Relaxed point defects in TiZnIn2O6 (Ibca)

Each is one defect in a periodic cell, named by the atoms that it adds and removes. Nearby atoms may have rearranged, and its site needn't be the most stable one. Unless it was free, the lattice is the bulk crystal's, which may come from another functional.

One interstitial In atom (In17O48Ti8Zn8, charge +3), loosely relaxed in r2SCAN:
81
Lattice="0 0 9.7845 0 -9.8161 0 9.8827 0 0" pbc="T T T"
In 7.424 -9.387 0.005
In 2.446 -0.319 0.012
In 4.937 -7.335 0.392
In 0.027 -2.498 0.361
O 1.347 -6.775 1.048
O 6.087 -3.154 1.117
O 3.657 -1.787 1.138
O 3.42 -8.735 1.199
O 8.697 -8.07 1.153
O 6.531 -6.011 1.213
O 1.531 -3.883 1.242
O 8.246 -1.08 1.173
O 8.606 -3.675 1.56
O 6.15 -8.617 1.725
O 3.781 -6.074 1.701
O 1.131 -1.194 1.684
Zn 0.601 -5.372 2.145
Ti 7.177 -2.185 2.241
Zn 9.59 -9.777 2.432
Ti 7.372 -7.372 2.448
Ti 2.495 -2.429 2.426
Zn 4.577 -9.744 2.501
Ti 2.557 -7.416 2.471
Zn 5.272 -4.949 2.504
O 8.858 -5.972 3.146
O 1.194 -8.682 3.233
O 6.034 -1.077 3.22
O 3.751 -3.775 3.253
In 8.902 -3.889 3.613
O 8.28 -8.659 3.674
O 3.808 -8.21 3.735
O 1.695 -6.124 3.69
O 6.622 -3.778 3.664
O 3.284 -1.181 3.708
O 6.178 -6.553 3.812
O 1.082 -3.251 3.843
O 8.655 -1.719 3.751
In 9.865 -7.356 4.492
In 4.926 -2.465 4.504
In 2.454 -9.434 4.888
In 2.467 -4.555 4.896
In 7.439 -0.329 4.922
In 7.089 -5.249 5.226
In 4.909 -7.407 5.313
In 0.171 -2.231 5.484
O 8.571 -3.916 5.817
O 8.469 -6.76 5.953
O 6.307 -1.858 5.954
O 6.442 -8.759 6.122
O 1.134 -8.111 6.05
O 3.291 -6.059 6.07
O 3.794 -3.242 6.072
O 1.724 -1.043 6.195
O 3.677 -8.634 6.569
O 1.283 -3.681 6.637
O 8.746 -1.084 6.613
O 5.966 -6.128 6.716
Ti 7.444 -7.424 7.348
Ti 2.441 -7.324 7.318
Zn 0.377 -9.72 7.362
Zn 4.541 -4.899 7.368
Zn 9.619 -4.787 7.393
Ti 2.537 -2.449 7.385
Ti 7.381 -2.326 7.416
Zn 5.175 -9.639 7.468
O 8.676 -8.683 8.126
O 1.139 -5.992 8.118
O 6.151 -3.747 8.089
O 3.824 -1.073 8.17
O 8.247 -6.073 8.534
O 8.72 -3.276 8.544
O 1.582 -8.646 8.592
O 3.717 -6.585 8.627
O 3.378 -3.743 8.62
O 6.603 -1.139 8.601
O 6.079 -8.202 8.67
O 1.252 -1.697 8.667
In 9.871 -7.343 9.34
In 4.926 -2.435 9.342
In 7.371 -4.583 9.72
In 2.512 -5.253 9.758

One interstitial In atom (In17O48Ti8Zn8, charge +1), loosely relaxed in r2SCAN:
81
Lattice="0 0 9.7845 0 -9.8161 0 9.8827 0 0" pbc="T T T"
In 7.389 -4.569 0.016
In 2.434 -0.309 0.003
In 4.975 -7.349 0.369
In 9.877 -2.461 0.463
O 8.754 -8.3 1.044
O 1.409 -6.782 0.977
O 3.411 -8.68 1.173
O 6.546 -6.072 1.205
O 1.571 -3.839 1.238
O 6.081 -3.242 1.194
O 3.694 -1.652 1.164
O 8.193 -1.177 1.25
O 6.15 -8.694 1.639
O 1.12 -1.102 1.643
O 3.826 -6.019 1.653
O 8.657 -3.772 1.671
Zn 0.599 -5.393 2.004
Zn 9.623 -9.652 2.316
Zn 4.608 -9.791 2.427
Ti 7.389 -7.384 2.45
Zn 5.252 -4.841 2.415
Ti 7.239 -2.262 2.407
Ti 2.601 -7.42 2.458
Ti 2.487 -2.441 2.475
O 8.915 -6.333 2.736
O 1.272 -8.626 3.201
O 3.675 -3.731 3.212
O 6.064 -1.084 3.259
O 1.671 -6.046 3.628
O 8.374 -8.772 3.676
O 3.845 -8.14 3.717
In 9.123 -4.126 3.683
O 6.381 -3.809 3.748
O 3.371 -1.1 3.706
O 6.329 -6.668 3.831
O 8.528 -1.917 3.849
O 1.234 -2.941 3.863
In 9.862 -7.319 4.446
In 4.896 -2.44 4.545
In 2.482 -9.444 4.885
In 2.392 -4.525 4.903
In 7.432 -0.323 4.931
In 7.21 -5.178 5.183
In 4.944 -7.372 5.306
In 0.044 -2.299 5.541
O 1.16 -8.113 5.991
O 8.537 -6.719 5.973
O 3.27 -6.068 6.036
O 6.484 -8.685 6.1
O 3.741 -3.278 6.061
O 6.148 -1.67 6.069
O 1.667 -1.065 6.186
O 8.222 -3.71 6.334
O 3.719 -8.653 6.539
O 5.989 -6.042 6.639
O 1.195 -3.718 6.622
O 8.706 -1.024 6.611
Zn 0.333 -9.631 7.235
Ti 7.431 -7.4 7.339
Ti 2.474 -7.311 7.3
Zn 4.557 -4.834 7.312
Zn 5.234 -9.747 7.381
Ti 2.489 -2.393 7.411
Ti 7.329 -2.413 7.403
Zn 9.573 -4.756 7.512
O 8.661 -8.649 8.064
O 1.16 -6.021 8.102
O 3.783 -1.105 8.136
O 6.107 -3.728 8.158
O 1.574 -8.687 8.537
O 6.099 -8.176 8.611
O 3.737 -6.613 8.592
O 8.275 -6.042 8.58
O 3.392 -3.748 8.612
O 8.682 -3.201 8.734
O 1.269 -1.79 8.701
O 6.507 -1.141 8.664
In 9.875 -7.382 9.323
In 4.917 -2.423 9.427
In 2.553 -5.252 9.735
In 7.392 -9.469 9.768

One interstitial In atom (In17O48Ti8Zn8, charge +2, atomic moments summing to 0.8 μB), loosely relaxed in r2SCAN:
81
Lattice="0 0 9.7845 0 -9.8161 0 9.8827 0 0" pbc="T T T"
In 2.446 -0.314 -0.001
In 4.962 -7.345 0.387
In 0.014 -2.474 0.424
O 1.383 -6.762 1.023
O 8.739 -8.211 1.096
O 3.413 -8.702 1.186
O 6.556 -6.049 1.213
O 1.567 -3.845 1.237
O 6.083 -3.217 1.16
O 3.681 -1.706 1.157
O 8.214 -1.131 1.196
O 8.628 -3.725 1.615
O 6.156 -8.66 1.677
O 3.822 -6.034 1.675
O 1.119 -1.128 1.66
Zn 0.624 -5.351 2.097
Zn 9.622 -9.649 2.316
Ti 7.221 -2.201 2.319
Zn 5.267 -4.856 2.424
Zn 4.586 -9.769 2.458
Ti 2.581 -7.416 2.47
Ti 7.365 -7.363 2.469
Ti 2.495 -2.43 2.451
O 8.887 -6.177 2.91
O 1.249 -8.64 3.213
O 3.705 -3.735 3.223
O 6.036 -1.084 3.232
In 8.938 -4.044 3.648
O 8.344 -8.736 3.67
O 3.834 -8.182 3.726
O 1.686 -6.081 3.668
O 6.494 -3.822 3.714
O 3.311 -1.147 3.717
O 6.272 -6.637 3.843
O 1.135 -3.128 3.839
O 8.546 -1.874 3.785
In 9.858 -7.342 4.473
In 4.915 -2.454 4.527
In 2.472 -9.439 4.892
In 2.433 -4.54 4.899
In 7.438 -0.327 4.92
In 4.921 -7.401 5.318
In 7.109 -5.203 5.261
In 0.109 -2.273 5.497
O 1.14 -8.125 6.017
O 8.509 -6.694 5.965
O 6.21 -1.727 6.019
O 6.477 -8.71 6.112
O 3.268 -6.079 6.054
O 3.779 -3.286 6.061
O 8.34 -3.741 6.155
O 1.7 -1.069 6.189
O 3.7 -8.659 6.559
O 1.24 -3.711 6.622
O 8.74 -1.037 6.587
O 5.947 -6.096 6.705
Zn 0.34 -9.644 7.26
Ti 7.437 -7.415 7.35
Ti 2.465 -7.315 7.319
Zn 4.54 -4.854 7.332
Zn 5.227 -9.72 7.411
Ti 2.502 -2.425 7.402
Ti 7.372 -2.392 7.392
Zn 9.595 -4.772 7.456
O 8.66 -8.654 8.087
O 1.153 -6.013 8.114
O 6.15 -3.732 8.105
O 3.813 -1.099 8.15
O 1.556 -8.684 8.562
O 6.09 -8.182 8.638
O 3.715 -6.626 8.619
O 8.266 -6.049 8.561
O 3.411 -3.759 8.616
O 6.573 -1.143 8.619
O 8.71 -3.219 8.655
O 1.293 -1.786 8.696
In 9.874 -7.358 9.343
In 4.935 -2.425 9.384
In 7.402 -9.426 9.774
In 2.542 -5.251 9.751
In 7.388 -4.571 9.761

O in place of one Zn atom (In16O49Ti8Zn7, charge -2), loosely relaxed in r2SCAN:
80
Lattice="0 0 9.7845 0 -9.8161 0 9.8827 0 0" pbc="T T T"
In 7.47 -9.489 0.003
In 7.465 -4.578 0.034
In 2.475 -5.279 0.051
In 5.039 -7.332 0.449
In 0.018 -2.49 0.436
O 3.793 -8.967 1.008
O 2.435 -8.315 1.039
O 6.181 -3.192 1.138
O 3.65 -1.952 1.068
O 8.82 -8.241 1.2
O 1.048 -6.375 1.225
O 6.549 -5.999 1.241
O 1.597 -3.757 1.186
O 8.302 -1.179 1.182
O 6.313 -8.616 1.651
O 3.773 -6.101 1.714
O 8.707 -3.774 1.656
O 1.199 -1.146 1.66
Ti 2.513 -2.445 2.444
Ti 7.367 -2.394 2.429
Ti 7.43 -7.445 2.485
Zn 0.294 -4.88 2.459
Zn 5.309 -4.946 2.518
Zn 9.612 -0.013 2.469
Ti 2.477 -7.251 2.605
O 6.231 -1.179 3.241
O 8.712 -6.028 3.289
O 3.8 -3.837 3.26
O 1.111 -8.71 3.369
O 6.559 -3.762 3.713
O 1.177 -3.341 3.74
O 8.79 -1.592 3.738
O 3.221 -1.275 3.747
O 8.231 -8.619 3.779
O 3.649 -8.021 3.804
O 6.136 -6.594 3.765
O 1.566 -6.046 3.768
In 4.933 -2.4 4.418
In 9.868 -7.354 4.529
In 2.484 -9.504 4.861
In 7.437 -5.26 4.882
In 2.51 -4.578 4.912
In 7.43 -0.381 4.895
In 4.984 -7.394 5.312
In 0.033 -2.47 5.263
O 1.335 -8.007 6.017
O 3.679 -3.121 5.995
O 6.1 -1.671 6.031
O 6.628 -8.687 6.135
O 8.765 -6.535 6.094
O 3.449 -6.027 6.122
O 8.262 -3.747 6.082
O 1.546 -1.127 6.1
O 3.858 -8.741 6.536
O 6.206 -6.091 6.579
O 1.143 -3.822 6.573
O 8.678 -1.184 6.582
Zn 5.275 -0.148 7.238
Ti 2.484 -7.433 7.348
Zn 9.607 -5.032 7.302
Ti 2.5 -2.536 7.323
Ti 7.455 -2.504 7.332
Ti 7.456 -7.392 7.369
Zn 0.335 -0.143 7.429
Zn 4.665 -5.076 7.47
O 8.802 -8.701 8.137
O 1.267 -6.125 8.137
O 6.106 -3.817 8.128
O 3.749 -1.22 8.095
O 1.672 -8.78 8.476
O 3.32 -3.822 8.546
O 8.396 -6.038 8.627
O 1.158 -1.729 8.623
O 6.507 -1.11 8.579
O 6.299 -8.014 8.699
O 3.819 -6.582 8.688
O 8.63 -3.164 8.65
In 4.973 -2.487 9.359
In 0.095 -7.407 9.453
In 2.484 -0.484 9.756

O in place of one Zn atom (In16O49Ti8Zn7, charge -4), loosely relaxed in r2SCAN:
80
Lattice="0 0 9.7845 0 -9.8161 0 9.8827 0 0" pbc="T T T"
In 2.483 -5.208 0.023
In 2.465 -0.319 0.001
In 9.833 -2.471 0.297
In 4.918 -7.386 0.452
O 3.598 -1.848 0.996
O 3.219 -8.541 1.124
O 8.763 -8.266 1.145
O 1.503 -3.751 1.096
O 6.081 -3.279 1.058
O 8.187 -1.252 1.051
O 1.159 -6.496 1.17
O 6.547 -6.06 1.221
O 1.06 -1.114 1.544
O 6.207 -8.659 1.601
O 8.687 -3.821 1.567
O 3.777 -5.982 1.677
Ti 2.409 -2.427 2.337
Ti 7.358 -7.453 2.429
Zn 0.285 -4.919 2.421
Zn 5.24 -4.807 2.356
Ti 7.366 -2.494 2.404
Zn 9.533 -0.002 2.408
Ti 2.46 -7.389 2.453
O 6.178 -1.259 3.054
O 1.168 -8.665 3.19
O 8.699 -6.095 3.207
O 3.753 -3.698 3.196
O 6.549 -3.868 3.582
O 2.906 -1.213 3.558
O 8.286 -8.726 3.699
O 1.54 -6.014 3.693
O 1.104 -3.334 3.665
O 8.683 -1.663 3.668
O 6.209 -6.773 3.792
O 3.576 -7.815 3.856
In 4.764 -2.148 4.34
In 0.019 -7.374 4.467
In 7.436 -5.289 4.828
In 2.502 -4.543 4.821
In 7.245 -0.39 4.787
In 2.642 -9.461 4.869
In 0.029 -2.415 5.203
O 4.784 -0.126 5.173
In 5.024 -7.536 5.331
O 6.337 -2.126 5.82
O 3.642 -3.004 5.914
O 1.36 -8.056 5.974
O 8.397 -3.844 6.007
O 1.552 -1.037 6.047
O 8.775 -6.578 6.054
O 3.405 -5.927 6.098
O 6.803 -8.691 6.175
O 6.183 -6.102 6.514
O 1.19 -3.719 6.527
O 8.692 -1.18 6.517
O 3.885 -8.391 6.944
Ti 7.453 -2.51 7.193
Zn 5.182 -0.102 7.163
Ti 7.469 -7.386 7.346
Ti 2.482 -7.282 7.32
Zn 9.593 -4.922 7.304
Ti 2.467 -2.463 7.276
Zn 4.671 -5.036 7.407
Zn 0.348 -0.042 7.354
O 8.788 -8.711 8.126
O 6.107 -3.826 8.095
O 3.721 -1.104 8.102
O 1.206 -5.986 8.151
O 6.485 -1.119 8.406
O 3.308 -3.72 8.492
O 8.688 -3.317 8.545
O 1.62 -8.61 8.574
O 8.354 -6.085 8.613
O 1.157 -1.609 8.572
O 6.237 -8.013 8.69
O 3.811 -6.426 8.706
In 4.943 -2.443 9.292
In 0.043 -7.368 9.423
In 7.406 -9.497 9.717
In 7.408 -4.605 9.753

O in place of one Zn atom (In16O49Ti8Zn7, charge +1, atomic moments summing to 0.9 μB), loosely relaxed in r2SCAN:
80
Lattice="0 0 9.7845 0 -9.8161 0 9.8827 0 0" pbc="T T T"
In 2.44 -5.256 0.002
In 2.501 -0.347 0.037
In 4.88 -7.384 0.383
In 0.05 -2.475 0.352
O 3.255 -8.564 1.12
O 8.572 -8.16 1.142
O 6.142 -3.282 1.13
O 3.643 -1.836 1.096
O 1.129 -6.54 1.165
O 6.527 -6.166 1.206
O 1.554 -3.764 1.175
O 8.285 -1.196 1.159
O 3.755 -6.027 1.627
O 6.094 -8.94 1.743
O 8.709 -3.831 1.665
O 1.144 -1.138 1.678
Ti 2.495 -7.429 2.43
Zn 0.443 -4.917 2.429
Zn 5.209 -4.899 2.425
Ti 7.556 -2.604 2.365
O 5.315 -0.036 2.411
Ti 7.555 -7.219 2.52
Ti 2.488 -2.386 2.469
Zn 9.535 -0.01 2.457
O 6.104 -0.905 3.125
O 1.143 -8.682 3.214
O 8.708 -5.992 3.212
O 3.759 -3.791 3.255
O 8.288 -8.63 3.726
O 1.549 -6.051 3.71
O 6.534 -3.654 3.682
O 1.14 -3.265 3.722
O 8.576 -1.663 3.742
O 3.645 -7.98 3.788
O 6.15 -6.553 3.757
O 3.263 -1.249 3.766
In 0.051 -7.343 4.534
In 4.884 -2.441 4.503
In 2.497 -9.471 4.849
In 7.336 -5.202 4.937
In 2.446 -4.568 4.88
In 7.52 -0.274 5.019
In 4.917 -7.333 5.299
In 0.008 -2.449 5.268
O 8.652 -6.564 6.019
O 6.153 -1.633 5.951
O 6.536 -8.637 6.134
O 1.208 -8.18 6.054
O 3.312 -6.049 6.092
O 8.271 -3.751 6.082
O 3.73 -3.238 6.065
O 1.611 -1.151 6.065
O 3.773 -8.68 6.54
O 6.099 -6.045 6.595
O 1.152 -3.756 6.571
O 8.736 -1.162 6.591
Ti 2.459 -7.371 7.349
Ti 7.399 -7.34 7.339
Zn 4.54 -4.918 7.344
Zn 9.565 -4.929 7.315
Ti 2.461 -2.453 7.321
Ti 7.412 -2.483 7.343
Zn 0.406 -0.002 7.336
Zn 5.225 -0.023 7.311
O 8.744 -8.657 8.08
O 1.161 -6.07 8.094
O 6.092 -3.772 8.08
O 3.763 -1.146 8.122
O 6.525 -1.174 8.535
O 1.618 -8.664 8.607
O 3.741 -6.575 8.604
O 8.283 -6.06 8.585
O 3.305 -3.771 8.579
O 1.199 -1.629 8.618
O 6.176 -8.156 8.723
O 8.638 -3.234 8.652
In 0.009 -7.367 9.406
In 4.913 -2.481 9.371
In 7.52 -9.547 9.649
In 7.34 -4.622 9.731

O in place of one Ti atom (In16O49Ti7Zn8, charge -2), loosely relaxed in r2SCAN:
80
Lattice="0 0 9.7845 0 -9.8161 0 9.8827 0 0" pbc="T T T"
In 2.48 -5.268 0.028
In 4.944 -7.312 0.437
In 0.022 -2.424 0.381
O 3.685 -8.862 1.032
O 0.901 -6.132 1.016
O 4.284 -5.45 1.023
O 1.688 -3.604 1.123
O 6.239 -3.136 1.084
O 8.804 -8.252 1.233
O 6.841 -6.097 1.217
O 3.783 -1.817 1.153
O 8.309 -1.141 1.18
O 1.244 -1.099 1.642
O 6.215 -8.655 1.67
O 8.732 -3.724 1.652
Zn 4.675 -0.142 2.273
Zn 9.565 -0.018 2.329
Ti 7.431 -7.392 2.434
Zn 0.262 -4.934 2.415
Ti 2.484 -2.48 2.375
Ti 7.418 -2.474 2.424
Zn 5.28 -4.914 2.535
O 2.662 -7.002 3.01
O 6.117 -1.144 3.191
O 8.764 -6.054 3.349
O 3.72 -3.8 3.284
O 6.015 -6.509 3.71
O 6.524 -3.766 3.68
O 1.122 -3.403 3.705
O 3.389 -1.115 3.665
O 0.669 -9.288 3.82
O 8.002 -8.552 3.807
O 3.421 -7.911 3.816
O 1.661 -6.28 3.809
O 8.606 -1.754 3.769
In 9.818 -7.525 4.543
In 4.924 -2.437 4.463
In 2.414 -9.534 4.887
In 7.411 -5.278 4.876
In 2.461 -4.564 4.913
In 7.416 -0.368 4.895
In 0.009 -2.445 5.246
In 4.939 -7.345 5.305
O 3.687 -3.141 6.011
O 6.12 -1.677 6.02
O 6.568 -8.684 6.145
O 8.701 -6.588 6.064
O 3.371 -6.026 6.079
O 8.232 -3.754 6.077
O 1.581 -1.207 6.113
O 1.204 -8.16 6.154
O 3.818 -8.772 6.408
O 1.116 -3.791 6.538
O 6.141 -6.061 6.557
O 8.698 -1.153 6.567
Zn 9.541 -4.976 7.255
Ti 2.473 -2.474 7.319
Ti 7.433 -2.458 7.326
Zn 5.238 -0.082 7.273
Ti 7.402 -7.387 7.352
Ti 2.396 -7.331 7.369
Zn 4.606 -5.048 7.438
Zn 0.347 0.001 7.372
O 1.198 -6.056 8.025
O 8.727 -8.675 8.15
O 6.096 -3.801 8.097
O 3.746 -1.192 8.114
O 3.752 -6.707 8.542
O 8.314 -6.013 8.548
O 3.276 -3.818 8.505
O 8.65 -3.167 8.633
O 1.178 -1.609 8.627
O 6.5 -1.13 8.564
O 1.586 -8.621 8.677
O 6.218 -8.03 8.697
In 9.859 -7.32 9.434
In 4.911 -2.555 9.35
In 7.415 -9.474 9.777
In 7.429 -4.557 9.77
In 2.51 -0.327 9.78

O in place of one Ti atom (In16O49Ti7Zn8, charge -4), loosely relaxed in r2SCAN:
80
Lattice="0 0 9.7845 0 -9.8161 0 9.8827 0 0" pbc="T T T"
In 2.557 -5.255 0.017
In 7.323 -9.312 0.088
In 2.431 -0.277 0.118
In 0.014 -2.464 0.447
O 4.454 -9.78 0.529
In 4.654 -7.545 0.554
O 3.355 -2.309 0.926
O 1.617 -6.958 1.092
O 4.306 -5.578 1.07
O 6.153 -3.022 1.118
O 8.795 -8.105 1.231
O 1.326 -4.03 1.191
O 8.243 -1.021 1.218
O 2.564 -8.086 1.265
O 6.902 -5.899 1.29
O 1.144 -1.13 1.626
O 8.627 -3.646 1.722
O 6.183 -8.44 1.771
Zn 9.558 -9.718 2.32
Zn 4.716 -9.733 2.507
Ti 7.399 -7.158 2.491
Zn 5.304 -4.843 2.483
Ti 2.466 -2.595 2.451
Ti 7.43 -2.37 2.453
Zn 0.258 -4.833 2.663
O 3.673 -3.881 3.261
O 6.095 -1.085 3.257
O 8.655 -5.916 3.366
O 3.291 -1.265 3.543
O 6.49 -3.682 3.703
O 1.087 -3.21 3.72
O 0.684 -9.22 3.818
O 8.039 -8.435 3.828
O 6.01 -6.381 3.756
O 8.57 -1.682 3.816
O 4.048 -8.529 3.868
O 1.352 -5.988 3.867
In 9.855 -7.389 4.538
In 4.899 -2.426 4.467
In 2.465 -9.483 4.805
In 2.393 -4.616 4.918
In 7.387 -0.235 4.895
In 7.369 -5.166 4.951
In 4.954 -7.36 5.292
In 0.024 -2.333 5.286
O 3.744 -3.298 5.959
O 6.104 -1.569 6.017
O 1.162 -8.127 6.141
O 8.67 -6.477 6.1
O 3.35 -6.105 6.084
O 8.215 -3.622 6.117
O 1.673 -1.172 6.082
O 6.54 -8.582 6.229
O 1.092 -3.764 6.521
O 8.729 -1.011 6.548
O 3.75 -8.72 6.579
O 6.078 -5.94 6.582
Zn 0.322 -9.675 7.234
Zn 9.615 -5.016 7.241
Zn 4.619 -4.748 7.22
Zn 5.219 -0.061 7.226
Ti 2.516 -7.401 7.316
Ti 7.435 -2.349 7.344
Ti 2.442 -2.461 7.407
Ti 7.375 -7.273 7.468
O 3.77 -1.245 7.958
O 6.078 -3.574 8.112
O 8.657 -8.56 8.164
O 1.198 -6.052 8.176
O 3.295 -3.869 8.423
O 6.556 -0.932 8.53
O 1.506 -8.794 8.572
O 3.634 -6.872 8.641
O 8.365 -5.875 8.617
O 8.583 -2.994 8.701
O 1.253 -1.778 8.677
O 6.232 -7.75 8.837
In 0.058 -7.352 9.42
In 4.959 -2.195 9.424
In 7.324 -4.434 9.741

O in place of one Ti atom (In16O49Ti7Zn8, charge -1, atomic moments summing to 0.9 μB), loosely relaxed in r2SCAN:
80
Lattice="0 0 9.7845 0 -9.8161 0 9.8827 0 0" pbc="T T T"
In 2.478 -5.259 0.012
In 2.472 -0.332 0.035
In 4.93 -7.332 0.425
In 0.003 -2.413 0.391
O 3.679 -8.874 1.034
O 0.917 -6.14 1.015
O 4.241 -5.51 1.074
O 1.677 -3.611 1.123
O 6.226 -3.134 1.093
O 8.783 -8.241 1.229
O 3.766 -1.826 1.151
O 8.29 -1.138 1.195
O 6.83 -6.074 1.268
O 6.207 -8.655 1.683
O 8.719 -3.724 1.654
O 1.207 -1.128 1.682
Zn 4.687 -0.173 2.246
Ti 7.456 -7.413 2.404
Zn 0.251 -4.93 2.385
Ti 2.477 -2.506 2.377
Ti 7.4 -2.484 2.419
Zn 5.299 -4.927 2.535
Zn 9.511 -0.082 2.452
O 2.741 -6.889 3.001
O 6.127 -1.155 3.193
O 3.72 -3.8 3.293
O 8.782 -6.065 3.358
O 0.881 -9.052 3.586
O 3.393 -7.825 3.718
O 6.022 -6.552 3.739
O 1.724 -6.265 3.735
O 6.533 -3.77 3.69
O 1.113 -3.45 3.72
O 3.397 -1.099 3.657
O 8.093 -8.631 3.775
O 8.658 -1.693 3.754
In 4.921 -2.434 4.461
In 9.801 -7.532 4.554
In 2.391 -9.567 4.887
In 7.419 -5.285 4.878
In 7.39 -0.377 4.905
In 2.466 -4.524 4.957
In 4.978 -7.353 5.347
In 9.855 -2.494 5.257
O 3.383 -6.031 6.039
O 3.661 -3.085 6.015
O 6.093 -1.672 6.026
O 1.202 -8.178 6.13
O 8.713 -6.583 6.076
O 8.217 -3.758 6.083
O 1.518 -1.209 6.098
O 6.583 -8.684 6.163
O 3.821 -8.793 6.323
O 6.162 -6.057 6.578
O 1.105 -3.796 6.566
O 8.663 -1.162 6.576
Zn 5.219 -0.138 7.227
Zn 9.538 -4.994 7.257
Ti 2.458 -2.459 7.337
Ti 7.434 -2.455 7.344
Ti 2.378 -7.351 7.379
Ti 7.415 -7.381 7.376
Zn 0.332 -0.023 7.383
Zn 4.617 -5.062 7.452
O 1.206 -6.067 8.014
O 6.08 -3.806 8.115
O 3.714 -1.174 8.121
O 8.746 -8.683 8.161
O 3.771 -6.695 8.501
O 3.267 -3.808 8.503
O 8.331 -6.011 8.565
O 8.631 -3.155 8.647
O 1.158 -1.588 8.639
O 6.479 -1.126 8.568
O 1.61 -8.613 8.672
O 6.248 -7.998 8.723
In 4.906 -2.537 9.344
In 9.863 -7.333 9.448
In 7.418 -9.482 9.775
In 7.419 -4.563 9.771

O in place of one Ti atom (In16O49Ti7Zn8, charge -3, atomic moments summing to 0.9 μB), loosely relaxed in r2SCAN:
80
Lattice="0 0 9.7845 0 -9.8161 0 9.8827 0 0" pbc="T T T"
In 2.571 -5.186 0
In 2.438 -0.383 0.042
In 7.342 -9.341 0.07
In 0.007 -2.466 0.453
O 4.314 -9.584 0.579
In 4.78 -7.469 0.556
O 3.415 -2.273 0.944
O 4.247 -5.581 1.126
O 6.167 -3.042 1.109
O 8.812 -8.112 1.218
O 1.578 -6.908 1.157
O 1.348 -4.002 1.203
O 8.261 -1.037 1.21
O 6.848 -5.951 1.256
O 2.407 -7.93 1.388
O 1.163 -1.136 1.615
O 8.629 -3.659 1.726
O 6.232 -8.491 1.767
Zn 9.559 -9.751 2.345
Ti 7.421 -2.369 2.45
Zn 4.703 -9.717 2.51
Ti 7.418 -7.184 2.493
Zn 5.316 -4.836 2.486
Ti 2.481 -2.574 2.456
Zn 0.246 -4.787 2.677
O 6.09 -1.085 3.245
O 8.657 -5.921 3.341
O 3.687 -3.867 3.265
O 3.295 -1.258 3.566
O 6.021 -6.394 3.74
O 6.504 -3.679 3.705
O 1.105 -3.196 3.725
O 0.745 -9.151 3.762
O 3.998 -8.49 3.842
O 8.067 -8.45 3.822
O 1.359 -5.981 3.84
O 8.591 -1.662 3.797
In 9.871 -7.379 4.543
In 4.909 -2.422 4.466
In 2.464 -9.488 4.818
In 7.379 -5.174 4.934
In 2.409 -4.625 4.904
In 7.387 -0.243 4.889
In 4.94 -7.358 5.267
In 0.017 -2.349 5.285
O 3.747 -3.295 5.957
O 6.106 -1.573 6.024
O 8.681 -6.479 6.093
O 3.339 -6.107 6.122
O 8.225 -3.627 6.104
O 1.666 -1.171 6.086
O 6.519 -8.591 6.198
O 1.153 -8.122 6.183
O 1.108 -3.787 6.516
O 8.729 -1.024 6.549
O 3.746 -8.722 6.588
O 6.077 -5.958 6.552
Zn 0.314 -9.672 7.243
Zn 4.652 -4.738 7.181
Zn 5.219 -0.068 7.239
Ti 2.534 -7.422 7.337
Zn 9.615 -5.011 7.251
Ti 7.45 -2.363 7.339
Ti 7.36 -7.288 7.422
Ti 2.443 -2.473 7.364
O 3.752 -1.236 7.987
O 8.635 -8.588 8.132
O 6.117 -3.62 8.09
O 1.189 -6.029 8.269
O 3.363 -3.85 8.417
O 1.476 -8.788 8.645
O 8.344 -5.889 8.589
O 6.52 -0.964 8.552
O 3.581 -6.907 8.719
O 8.59 -3.01 8.698
O 1.25 -1.838 8.656
O 6.239 -7.779 8.802
In 9.868 -7.348 9.386
In 4.959 -2.3 9.374
In 7.353 -4.458 9.757

O in place of one Ti atom (In16O49Ti7Zn8, charge +1, atomic moments summing to 0.9 μB), loosely relaxed in r2SCAN:
80
Lattice="0 0 9.7845 0 -9.8161 0 9.8827 0 0" pbc="T T T"
In 4.934 -7.41 0.292
In 9.874 -2.455 0.374
O 3.845 -9.049 0.907
O 3.557 -2.038 1.014
O 8.686 -7.868 1.066
O 6.261 -5.925 1.146
O 6.226 -3.019 1.079
O 1.431 -3.877 1.226
O 8.385 -1.04 1.225
O 1.371 -6.677 1.284
O 1.183 -1.133 1.647
O 6.269 -8.607 1.656
O 3.503 -6.213 1.666
O 8.66 -3.734 1.694
O 2.454 -7.069 1.965
Ti 7.424 -7.364 2.403
Ti 2.513 -2.511 2.435
Zn 4.717 -9.682 2.514
Ti 7.347 -2.446 2.454
Zn 5.291 -4.99 2.603
Zn 9.559 -0.175 2.553
Zn 0.174 -4.705 2.68
O 8.638 -5.965 3.216
O 3.773 -3.926 3.214
O 6.099 -1.119 3.218
O 0.952 -9.004 3.496
O 8.22 -8.65 3.605
O 3.3 -1.311 3.637
O 6.14 -6.508 3.717
O 6.563 -3.717 3.693
O 1.155 -3.201 3.732
O 8.666 -1.638 3.758
O 4.034 -8.521 3.917
O 1.219 -5.834 3.877
In 0.004 -7.421 4.474
In 4.931 -2.464 4.469
In 2.498 -9.505 4.825
In 7.425 -5.236 4.923
In 2.438 -4.561 4.931
In 7.386 -0.327 4.888
In 4.97 -7.372 5.284
In 0.009 -2.413 5.302
O 8.641 -6.692 5.988
O 3.735 -3.213 5.993
O 6.174 -1.742 6.014
O 6.534 -8.694 6.089
O 1.248 -8.098 6.089
O 3.346 -6.065 6.06
O 8.324 -3.771 6.088
O 1.633 -1.096 6.083
O 6.106 -6.049 6.54
O 1.191 -3.698 6.588
O 8.72 -1.132 6.56
O 3.79 -8.605 6.735
Zn 0.357 -9.799 7.323
Ti 2.531 -7.416 7.314
Ti 7.433 -7.332 7.302
Zn 4.615 -4.92 7.333
Ti 2.505 -2.408 7.289
Ti 7.405 -2.414 7.305
Zn 5.316 -9.74 7.415
Zn 9.549 -4.769 7.419
O 3.808 -1.122 8.05
O 8.728 -8.69 8.086
O 6.117 -3.757 8.088
O 1.091 -5.943 8.215
O 8.202 -6.039 8.543
O 3.359 -3.704 8.506
O 6.185 -8.164 8.602
O 1.205 -1.64 8.621
O 6.615 -1.135 8.575
O 1.62 -8.599 8.654
O 3.721 -6.451 8.667
O 8.676 -3.255 8.652
In 9.871 -7.341 9.27
In 4.964 -2.408 9.305
In 2.396 -5.1 9.663
In 7.484 -9.438 9.763
In 7.346 -4.551 9.763
In 2.492 -0.368 9.754
